Relaxed structures: amorphous Mg50Al30Si10Ta10 oxide

A learned potential made each cell by melting and quenching, and set its density. DFT then relaxed only the atoms.

A cell of the glass (Al10Mg17O48Si3Ta4), relaxed in r2SCAN:
82
Lattice="9.927 0 0 0 9.927 0 0 0 9.927" pbc="T T T"
Mg 4.254 2.686 0.392
O 6.854 8.539 0.456
O 2.316 1.903 0.669
O 3.963 7.481 0.784
O 0.337 9.733 0.802
Mg 8.217 0.025 1.121
Mg 7.848 3.22 1.351
O 1.109 7.149 1.355
Al 5.325 8.467 1.381
Ta 1.377 3.362 1.479
Mg 7.7 6.981 1.528
Si 0.571 8.558 1.933
O 2.677 4.63 2.045
Mg 2.805 6.566 2.047
O 4.688 0.025 2.101
O 9.649 2.947 2.095
O 7.704 5.053 2.122
O 7.449 1.407 2.181
O 5.029 2.818 2.19
O 8.96 8.328 2.464
O 6.093 7.509 2.638
Al 5.759 1.308 2.708
Mg 2.876 0.513 2.869
O 1.543 9.006 3.123
O 2.068 2.372 3.264
Mg 4.268 4.23 3.299
Si 7.477 4.965 3.711
O 3.586 6.523 3.778
Al 5.275 6.881 4.006
O 5.897 5.212 4.071
Mg 8.037 1.561 4.268
O 6.122 1.064 4.414
O 7.849 3.583 4.467
O 8.381 6.13 4.485
Mg 9.216 8.094 4.452
O 3.375 0.572 4.747
O 0.748 4.364 4.678
Ta 1.923 3.005 5.056
O 3.793 3.468 5.098
O 8.553 9.735 5.213
Mg 2.663 7.084 5.356
O 5.483 7.826 5.42
Al 9.604 5.414 5.581
Mg 6.655 9.377 5.636
Mg 4.83 1.582 5.744
O 1.093 1.346 5.752
O 0.597 6.906 5.767
Si 2.426 0.378 6.015
Mg 7.18 3.804 6.339
O 2.062 8.783 6.342
O 3.749 6.11 6.676
O 7.973 2.049 6.83
O 2.131 3.744 6.945
Mg 9.351 0.621 7.017
O 5.492 2.929 7.028
Al 5.406 7.07 7.035
O 5.795 0.347 7.122
O 8.974 4.76 7.082
O 3.304 1.075 7.167
Ta 4.086 4.299 7.243
O 5.978 5.32 7.237
Al 0.879 7.834 7.275
O 7.055 7.595 7.545
O 9.498 8.727 7.865
Mg 0.468 3.453 8.074
O 4.475 8.186 8.118
Al 4.348 0.078 8.234
Mg 7.628 5.738 8.235
Ta 6.793 1.713 8.343
O 0.508 1.558 8.424
O 1.739 6.993 8.536
Al 7.943 8.387 8.806
O 7.904 0.349 9.029
O 3.939 4.147 9.035
Al 3.14 7.834 9.203
O 2.752 9.553 9.244
O 5.128 1.247 9.355
O 7.259 3.226 9.387
Al 1.412 0.694 9.583
O 8.551 6.773 9.617
O 0.75 4.282 9.847
Mg 0.456 6.187 9.764

A cell of the glass (Al11Mg17O47Si3Ta3), relaxed in r2SCAN:
81
Lattice="9.8558 0 0 0 9.8558 0 0 0 9.8558" pbc="T T T"
O 3.514 8.929 0.083
O 7.286 5.852 0.227
Mg 1.474 8.375 0.19
O 8.7 8.076 0.332
O 4.568 4.917 0.388
O 7.81 0.892 0.564
Al 6.33 4.444 0.595
Mg 4.038 6.945 0.576
Al 5.098 9.502 0.572
Al 3.258 3.631 0.729
O 5.914 7.945 0.695
O 2.189 7.039 1.475
Al 7.496 7.296 1.494
O 1.663 4.21 1.659
Al 0.875 5.868 1.796
O 0.116 1.668 1.864
O 6.937 3.669 2.029
O 5.389 0.496 2.074
Mg 6.929 1.718 2.119
O 8.954 6.152 2.219
O 3.753 3.064 2.386
Mg 3.859 1.14 3.144
Al 1.526 3.076 3.052
Mg 8.356 4.405 3.181
O 0.057 8.732 3.167
O 7.145 7.657 3.256
O 4.261 5.989 3.487
Mg 2.721 7.278 3.545
Ta 9.757 0.644 3.559
O 7.882 0.818 3.62
O 1.889 1.402 3.61
Al 3.972 4.278 3.702
O 1.006 6.219 3.746
O 9.833 3.359 3.882
Al 9.144 7.11 3.866
O 3.648 9.141 3.947
Mg 6.187 9.413 3.903
Mg 6.049 6.019 4.468
O 2.505 3.747 4.558
O 5.209 1.392 4.724
O 5.424 3.989 4.684
O 8.161 5.647 4.741
Mg 0.866 4.761 5.125
O 0.227 0.73 5.493
Mg 1.948 1.931 5.606
Si 5.66 2.658 5.598
O 9.132 7.76 5.593
Si 3.77 9.124 5.571
O 2.831 7.735 5.802
O 5.306 8.693 5.905
O 7.192 2.708 6.191
Al 8.064 6.573 6.356
O 3.067 0.424 6.532
Mg 8.943 1.953 6.502
O 6.306 5.91 6.556
O 0.62 3.26 6.727
Mg 0.001 9.065 6.842
O 1.615 5.69 6.871
O 4.784 2.898 7.032
Si 2.404 7.077 7.229
Mg 7.137 4.277 7.387
Mg 5.648 7.533 7.439
O 8.773 5.406 7.607
O 7.681 7.699 7.834
O 8.923 0.624 8.021
O 3.803 6.684 8.039
O 1.418 8.103 7.998
Mg 4.158 4.684 8.111
Ta 0.725 4.488 8.278
Al 5.314 2.082 8.611
Mg 2.958 0.488 8.663
O 5.69 0.37 8.834
O 2.434 4.159 8.948
O 6.394 3.425 8.995
Mg 7.551 9.326 9.008
Al 8.578 6.621 9.106
O 9.527 3.191 9.251
O 1.225 0.446 9.586
O 3.838 2.163 9.579
O 0.339 5.879 9.637
Ta 9.501 1.416 9.844

A cell of the glass (Al9Mg16O45Si4Ta3), relaxed in r2SCAN:
77
Lattice="9.7381 0 0 0 9.7381 0 0 0 9.7381" pbc="T T T"
Si 9.209 0.102 0.08
Al 5.945 0.897 0.111
O 7.789 1.021 0.125
Mg 3.818 3.902 0.124
Mg 7.551 7.065 0.084
O 5.429 2.572 0.204
Mg 1.112 2.506 0.466
O 3.065 6.579 0.625
O 5.467 7.388 0.612
O 9.736 5.835 0.714
O 7.219 4.986 0.8
O 9.231 3.216 1.377
Si 8.78 4.779 1.386
O 0.228 0.075 1.51
Mg 2.283 0.01 1.706
O 2.612 2.064 1.69
O 4.604 4.654 1.828
Al 4.36 6.471 1.82
O 5.897 0.504 1.892
Mg 7.776 1.979 1.984
O 7.788 8.012 1.957
Mg 4.762 2.442 2.388
Al 6.363 4.85 2.462
O 4.1 8.196 2.719
Ta 6.151 8.426 2.734
O 8.284 5.187 2.909
Mg 9.523 8.216 2.925
O 6.57 3.168 3.046
O 5.828 6.464 3.005
Mg 2.173 2.765 3.489
O 1.815 8.968 3.607
O 3.908 2.42 4.148
O 8.885 9.601 4.234
O 0.587 3.928 4.258
Al 9.248 5.376 4.355
Al 3.346 8.384 4.354
O 0.258 6.894 4.469
O 6.415 8.993 4.467
O 1.167 1.571 4.734
Al 0.767 9.596 4.895
Mg 6.642 3.36 5.129
Al 7.538 0.535 5.228
O 8.347 2.217 5.244
O 3.326 6.87 5.188
Si 0.154 2.718 5.264
Al 4.153 1.547 5.616
O 5.449 4.806 5.608
O 3.883 9.541 5.562
O 8.195 4.907 5.672
O 5.951 1.537 5.81
Mg 1.539 6.74 6.138
O 2.625 4.72 6.395
O 0.925 8.875 6.489
Ta 4.264 5.737 6.603
O 0.49 2.917 6.827
Mg 5.673 9.242 6.779
O 7.785 9.726 6.888
O 3.081 1.905 7.051
Si 8.438 5.217 7.276
O 5.02 7.449 7.342
Mg 8.87 8.088 7.286
Al 2.143 3.369 7.354
O 0.199 5.881 7.408
Mg 8.598 1.888 7.683
Mg 2.016 0.272 7.76
O 7.543 6.411 7.909
O 2.658 6.972 7.904
O 7.974 3.783 7.981
O 4.662 4.875 8.335
O 5.261 9.534 8.718
O 0.392 1.1 8.853
Mg 6.345 4.129 8.968
Ta 3.997 7.846 9.023
O 2.01 3.829 9.064
Mg 1.465 5.892 9.136
O 8.934 8.408 9.192
O 2.781 9.244 9.495

A cell of the glass (Al10Mg17O48Si3Ta4), relaxed in r2SCAN:
82
Lattice="9.927 0 0 0 9.927 0 0 0 9.927" pbc="T T T"
Mg 1.782 0.877 0.039
O 3.928 5.141 0.296
O 6.126 9.084 0.312
O 8.382 7.457 0.853
O 6.164 6.16 1.031
Mg 0.317 4.164 1.188
O 1.34 5.828 1.199
O 7.7 1.202 1.326
O 8.334 4.692 1.298
O 3.499 7.959 1.26
Mg 0.322 8.116 1.258
O 5.307 3.139 1.525
O 0.74 0.109 1.621
Si 7.679 6.146 1.646
Mg 7.249 3.068 1.745
O 3.208 1.179 1.906
Mg 4.632 5.025 2.1
Mg 6.595 9.581 2.328
Mg 9.226 1.018 2.703
Al 4.351 2.235 2.671
Al 1.999 0.331 2.865
O 0.793 7.627 3.027
Al 3.725 7.781 3.027
O 0.549 4.264 3.163
Al 1.289 5.936 3.175
O 3.12 6.134 3.33
O 7.76 6.377 3.257
O 5.45 8.113 3.405
O 3.5 3.434 3.622
O 5.492 1.272 3.721
O 7.795 2.844 3.683
O 5.631 5.177 3.749
O 7.817 0.183 3.874
O 2.933 9.119 3.867
O 1.102 1.26 4.065
Mg 8.644 4.743 4.329
Si 7.052 1.564 4.384
Al 6.259 6.806 4.4
Mg 1.573 3.186 4.48
O 0.365 6.007 4.933
Mg 0.767 8.073 4.897
Mg 4.277 0.114 5.01
Ta 4.233 4.708 5.055
O 4.826 6.451 5.693
O 7.307 7.581 5.737
O 2.374 4.644 5.755
O 7.089 1.486 5.974
O 5.068 3.459 5.999
O 0.017 9.503 5.974
Al 1.167 0.949 6.063
O 0.482 2.589 6.214
O 7.718 5.035 6.184
Mg 7.893 9.534 6.184
O 2.962 1.057 6.273
O 1.949 7.552 6.497
Ta 1.103 5.816 6.726
O 4.902 9.32 6.699
Si 7.817 6.491 6.878
Mg 3.939 7.641 6.935
Mg 6.606 3.183 7.212
O 9.358 6.947 7.268
Al 4.172 0.713 7.615
O 0.201 4.563 7.914
Mg 0.251 8.803 7.88
O 0.879 0.867 8.081
Ta 0.046 2.684 8.144
O 2.428 5.723 8.201
O 6.965 6.796 8.321
O 5.382 1.737 8.43
O 8.176 2.454 8.411
O 8.177 9.337 8.378
O 5.877 4.408 8.558
O 4.38 7.326 8.887
O 3.433 0.081 9.121
Mg 7.145 0.974 9.294
Al 5.521 5.899 9.27
O 1.294 7.972 9.442
Al 7.438 8.142 9.393
Mg 4.759 3.261 9.544
Ta 2.547 6.539 9.842
O 0.89 2.741 9.907
Al 4.411 8.808 9.909

A cell of the glass (Al11Mg17O47Si3Ta3), relaxed in r2SCAN:
81
Lattice="9.8558 0 0 0 9.8558 0 0 0 9.8558" pbc="T T T"
O 9.429 3.835 0.022
Al 4.389 0.172 0.083
O 1.232 1.775 0.065
O 3.545 3.277 0.21
O 7.435 5.603 0.19
O 1.932 5.834 0.427
Ta 6.174 6.896 0.499
O 0.144 8.395 0.608
O 8.523 1.349 0.751
Al 3.222 4.812 0.963
O 4.775 5.692 0.958
Mg 1.415 0.121 1.212
Mg 5.395 2.892 1.163
O 3.46 0.366 1.551
Mg 8.576 4.613 1.662
O 7.18 3.204 1.894
O 6.709 7.52 2.132
Mg 1.35 6.342 2.227
Mg 8.777 8.721 2.287
O 0.055 0.487 2.629
O 2.627 4.726 2.623
Ta 8.296 1.889 2.772
O 9.297 6.13 2.782
O 7.298 0.243 2.863
O 9.68 3.214 2.869
O 4.715 2.476 2.975
Al 3.826 0.939 3.168
O 2.077 7.895 3.168
Mg 1.657 3.132 3.387
Mg 6.317 8.692 3.612
O 4.435 9.213 3.815
O 2.356 1.347 4.014
Mg 3.764 4.821 4.178
Mg 0.765 0.107 4.349
O 9.051 8.174 4.326
Si 9.129 6.536 4.382
O 7.386 2.566 4.454
Al 5.661 2.682 4.456
Ta 3.114 8.137 4.677
O 4.075 6.554 4.979
O 7.793 5.916 5.142
O 0.632 6.058 5.146
O 2.354 3.804 5.161
O 4.877 1.365 5.315
O 5.318 4.223 5.257
O 9.379 0.971 5.542
O 6.627 8.568 5.542
O 1.79 8.968 5.691
Mg 7.612 4.016 5.781
Mg 3.047 2.059 5.877
Mg 5.998 6.63 5.861
Mg 8.505 9.161 6.04
Al 1.165 4.7 6.103
Al 5.542 9.819 6.172
O 9.521 3.821 6.531
O 4.211 8.785 6.594
Al 9.802 2.068 6.792
Mg 4.241 4.651 7.139
O 1.639 1.819 7.249
O 6.499 0.755 7.381
O 2.16 5.04 7.518
O 4.103 2.729 7.585
Mg 1.722 9.454 7.605
O 6.797 3.691 7.655
O 5.126 6.352 7.673
O 9.529 8.985 7.833
Al 5.789 2.28 7.985
Al 4.13 7.764 8.027
O 8.928 1.797 8.275
O 2.408 7.684 8.269
Mg 8.343 4.697 8.524
O 9.614 6.463 8.567
Al 1.546 6.227 8.654
O 3.161 0.455 8.775
Al 2.707 2.19 8.787
Mg 7.526 0.445 9.079
Si 9.208 7.984 9.079
O 7.602 8.233 9.386
O 4.946 8.37 9.542
O 5.683 1.432 9.679
Si 9.547 2.249 9.716

A cell of the glass (Al9Mg16O45Si4Ta3), relaxed in r2SCAN:
77
Lattice="9.7381 0 0 0 9.7381 0 0 0 9.7381" pbc="T T T"
Mg 5.74 5.578 0.387
Al 8.916 0.6 0.57
O 3.703 5.191 0.69
O 7.105 0.372 0.764
O 2.035 1.781 0.833
O 6.191 3.776 0.946
Mg 8.662 7.234 1.175
Mg 2.931 7.518 1.337
O 4.925 8.253 1.453
O 0.215 0.179 1.982
O 8.458 2.196 2.017
O 8.991 5.444 2.044
O 0.826 7.392 2.011
Mg 7.618 4.028 2.19
Mg 0.792 2.136 2.257
Al 4.006 4.986 2.432
Al 7.076 1.093 2.514
O 5.571 5.93 2.465
O 1.661 3.948 2.636
O 7.334 7.919 2.586
Si 5.768 7.532 2.664
Si 0.933 8.797 2.883
O 5.406 1.453 3.047
O 2.871 6.207 3.003
O 2.544 8.907 3.128
Ta 0.766 5.476 3.208
O 4.158 3.781 3.666
Mg 4.141 0.141 3.809
O 7.654 0.697 4.091
O 7.098 3.614 4.135
O 5.176 8.018 4.148
O 0.993 1.716 4.164
Al 5.526 2.834 4.219
O 0.108 8.568 4.248
Mg 2.445 3.219 4.34
Mg 7.894 8.604 4.312
O 9.566 4.397 4.43
Mg 8.705 2.308 4.483
Mg 3.043 7.348 4.617
O 1.295 6.406 5.046
Mg 7.909 4.985 5.401
O 3.161 0.737 5.464
O 8.095 7.043 5.552
Al 0.136 7.554 5.808
O 5.18 2.581 5.915
Ta 1.359 1.265 6.02
Mg 5.805 7.242 6.128
O 1.916 3.138 6.185
O 9.225 1.82 6.377
O 3.813 7.635 6.45
O 6.258 5.325 6.739
O 0.803 9.088 6.663
Mg 1.073 4.873 6.997
Mg 4.055 1.453 7.207
Al 5.741 3.676 7.164
O 8.85 4.444 7.22
O 0.161 6.839 7.528
O 6.71 8.367 7.531
Al 8.611 2.774 7.716
O 2.877 5.625 7.765
Mg 7.969 6.301 7.803
Si 3.404 7.148 7.936
O 2.096 1.254 7.959
O 6.932 2.689 8.033
Al 0.721 8.339 8.29
O 4.427 3.308 8.362
O 5.042 0.431 8.745
O 4.76 7.167 8.848
O 1.558 3.729 8.85
O 2.348 7.95 8.927
Al 3.176 4.379 8.978
O 9.498 1.893 9.122
Si 1.449 2.138 9.164
Ta 6.048 8.656 9.21
O 9.283 8.815 9.47
Mg 5.807 2.245 9.589
O 7.205 6.851 9.644
